Relaxed structures: P-3m1 PtSe2(0001) on I41md NbP(001)

7 cells of PtSe2(0001) on 8 of NbP(001), with [1-100] along [010]; the film is strained by +3.2% and +2.1% in the plane and −4.0% along its normal. The learned potential PET-MAD placed the film on the substrate, for up to three pairs of terminations. DFT then relaxed up to 6 Å on each side of the interface, with the rest of the substrate held and the rest of the film rigid, and the same atoms of each slab alone.

The interface (40 Nb, 40 P, 21 Pt and 42 Se atoms), relaxed in r2SCAN+rVV10:
143
Lattice="-6.6686 0 0 -3.3343 -13.3372 0 0 0 40.32" pbc="T T F"
P -8.335 -11.678 6.707
P -5.001 -11.678 6.707
P -8.335 -8.344 6.707
P -5.001 -8.344 6.707
P -5.001 -5.01 6.707
P -1.667 -5.01 6.707
P -5.001 -1.675 6.707
P -1.667 -1.675 6.707
Nb -6.665 -10.011 7.59
Nb -3.331 -10.011 7.59
Nb -6.665 -6.677 7.59
Nb -3.331 -6.677 7.59
Nb -6.665 -3.343 7.59
Nb -3.331 -3.343 7.59
Nb -6.665 -0.009 7.59
Nb -3.331 -0.009 7.59
P -6.667 -11.678 9.527
P -3.333 -11.678 9.527
P -6.667 -8.343 9.527
P -3.333 -8.343 9.527
P -6.667 -5.009 9.527
P -3.333 -5.009 9.527
P -6.667 -1.675 9.527
P -3.333 -1.675 9.527
Nb -8.335 -10.009 10.492
Nb -5 -10.009 10.492
Nb -8.335 -6.675 10.492
Nb -5 -6.675 10.492
Nb -5 -3.341 10.492
Nb -1.666 -3.341 10.492
Nb -5 -0.006 10.492
Nb -1.666 -0.006 10.492
P -6.669 -10.003 12.382
P -3.334 -10.003 12.382
P -6.669 -6.669 12.382
P -3.334 -6.669 12.382
P -6.669 -3.334 12.382
P -3.334 -3.334 12.382
P -3.334 0 12.382
P 0 0 12.382
Nb -8.336 -11.67 13.325
Nb -5.002 -11.67 13.325
Nb -8.336 -8.336 13.325
Nb -5.002 -8.336 13.325
Nb -5.002 -5.002 13.325
Nb -1.667 -5.002 13.325
Nb -5.002 -1.667 13.325
Nb -1.667 -1.667 13.325
P -5.011 -13.326 15.236
P -8.345 -10.014 15.236
P -5.01 -9.997 15.234
P -5.01 -6.671 15.221
P -1.677 -6.679 15.224
P -5.009 -3.332 15.221
P -1.677 -3.323 15.224
P -5.009 -0.006 15.234
Nb -6.681 -11.671 16.201
Nb -3.346 -11.669 16.201
Nb -6.686 -8.336 16.19
Nb -3.336 -8.334 16.19
Nb -6.699 -5.001 16.161
Nb -3.32 -5.001 16.167
Nb -6.686 -1.667 16.19
Nb -3.336 -1.669 16.19
P -5.027 -5.001 17.95
P -8.353 -11.713 18.11
P -5.018 -11.626 18.108
P -8.345 -8.343 18.113
P -5.021 -8.302 18.054
P -1.671 -5.001 18.096
P -5.022 -1.701 18.055
P -1.675 -1.66 18.113
Nb -3.371 -9.982 19.042
Nb -3.405 -6.644 18.994
Nb -3.405 -3.358 18.994
Nb -3.369 -0.021 19.04
Nb -6.675 -9.982 19.065
Nb -6.612 -6.648 19.059
Nb -6.613 -3.355 19.059
Nb -0.007 -0.019 19.068
Se -5.013 -5.003 20.739
Se -5.031 -9.02 20.958
Se -1.747 -6.838 21.042
Se -1.748 -3.157 21.042
Se -5.031 -0.976 20.959
Se -5.064 -12.786 21.055
Se -8.396 -10.546 21.055
Pt -5.5 -6.906 22.547
Pt -5.502 -3.089 22.546
Pt -8.933 -12.561 22.622
Pt -5.596 -10.77 22.624
Pt -2.272 -8.743 22.648
Pt -2.261 -4.997 22.636
Pt -2.276 -1.251 22.648
Se -6.656 -8.783 23.704
Se -6.599 -4.998 23.654
Se -6.659 -1.212 23.7
Se -6.694 -12.662 23.808
Se -3.357 -10.669 23.809
Se -3.309 -6.863 23.859
Se -3.313 -3.133 23.859
Se -4.582 -12.619 26.213
Se -7.916 -10.714 26.213
Se -4.582 -8.809 26.213
Se -7.916 -6.903 26.213
Se -4.582 -4.998 26.213
Se -1.248 -3.093 26.213
Se -4.582 -1.187 26.213
Pt -9.034 -12.618 27.462
Pt -5.7 -10.713 27.462
Pt -2.365 -8.807 27.462
Pt -5.7 -6.902 27.462
Pt -2.365 -4.997 27.462
Pt -5.7 -3.091 27.462
Pt -2.365 -1.186 27.462
Se -6.816 -12.618 28.709
Se -3.481 -10.713 28.709
Se -6.816 -8.808 28.709
Se -3.481 -6.902 28.709
Se -6.816 -4.997 28.709
Se -3.481 -3.092 28.709
Se -6.816 -1.187 28.709
Se -4.606 -12.625 31.353
Se -7.941 -10.719 31.353
Se -4.606 -8.814 31.353
Se -7.941 -6.909 31.353
Se -4.606 -5.003 31.353
Se -1.272 -3.098 31.353
Se -4.606 -1.193 31.353
Pt -9.057 -12.624 32.589
Pt -5.722 -10.719 32.589
Pt -2.388 -8.814 32.589
Pt -5.722 -6.908 32.589
Pt -2.388 -5.003 32.589
Pt -5.722 -3.098 32.589
Pt -2.388 -1.192 32.589
Se -6.84 -12.625 33.839
Se -3.505 -10.72 33.839
Se -6.84 -8.814 33.839
Se -3.505 -6.909 33.839
Se -6.84 -5.003 33.839
Se -3.505 -3.098 33.839
Se -6.84 -1.193 33.839

The strained slab of P-3m1 PtSe2(0001) alone (21 Pt and 42 Se atoms), relaxed in r2SCAN+rVV10:
63
Lattice="-6.6686 0 0 -3.3343 -13.3372 0 0 0 25.92" pbc="T T F"
Se -4.867 -12.618 6.582
Se -8.202 -10.713 6.583
Se -4.866 -8.808 6.582
Se -8.201 -6.902 6.583
Se -4.867 -4.997 6.583
Se -1.532 -3.092 6.583
Se -4.867 -1.186 6.582
Pt -9.319 -12.617 7.832
Pt -5.984 -10.713 7.833
Pt -2.65 -8.807 7.833
Pt -5.983 -6.902 7.833
Pt -2.65 -4.997 7.833
Pt -5.984 -3.091 7.834
Pt -2.65 -1.186 7.833
Se -7.102 -12.619 9.069
Se -3.767 -10.713 9.07
Se -7.101 -8.808 9.069
Se -3.766 -6.903 9.07
Se -7.101 -4.998 9.069
Se -3.766 -3.092 9.069
Se -0.433 -1.186 9.07
Se -4.895 -12.614 11.712
Se -8.229 -10.708 11.712
Se -4.895 -8.803 11.712
Se -8.229 -6.898 11.712
Se -4.895 -4.992 11.712
Se -1.561 -3.087 11.712
Se -4.895 -1.182 11.712
Pt -9.347 -12.612 12.961
Pt -6.013 -10.707 12.961
Pt -2.679 -8.802 12.961
Pt -6.013 -6.896 12.961
Pt -2.679 -4.991 12.961
Pt -6.013 -3.086 12.961
Pt -2.679 -1.181 12.961
Se -7.129 -12.613 14.208
Se -3.794 -10.707 14.208
Se -7.129 -8.802 14.208
Se -3.794 -6.897 14.208
Se -7.129 -4.992 14.208
Se -3.794 -3.086 14.208
Se -0.46 -1.181 14.208
Se -4.92 -12.619 16.852
Se -8.254 -10.714 16.852
Se -4.92 -8.808 16.852
Se -8.254 -6.903 16.852
Se -4.92 -4.998 16.852
Se -1.585 -3.092 16.852
Se -4.92 -1.187 16.852
Pt -9.37 -12.619 18.088
Pt -6.036 -10.713 18.088
Pt -2.701 -8.808 18.088
Pt -6.035 -6.903 18.088
Pt -2.701 -4.997 18.088
Pt -6.035 -3.092 18.088
Pt -2.701 -1.187 18.088
Se -7.153 -12.619 19.338
Se -3.818 -10.714 19.338
Se -7.153 -8.809 19.338
Se -3.818 -6.903 19.338
Se -7.153 -4.998 19.338
Se -3.818 -3.093 19.338
Se -0.484 -1.187 19.338
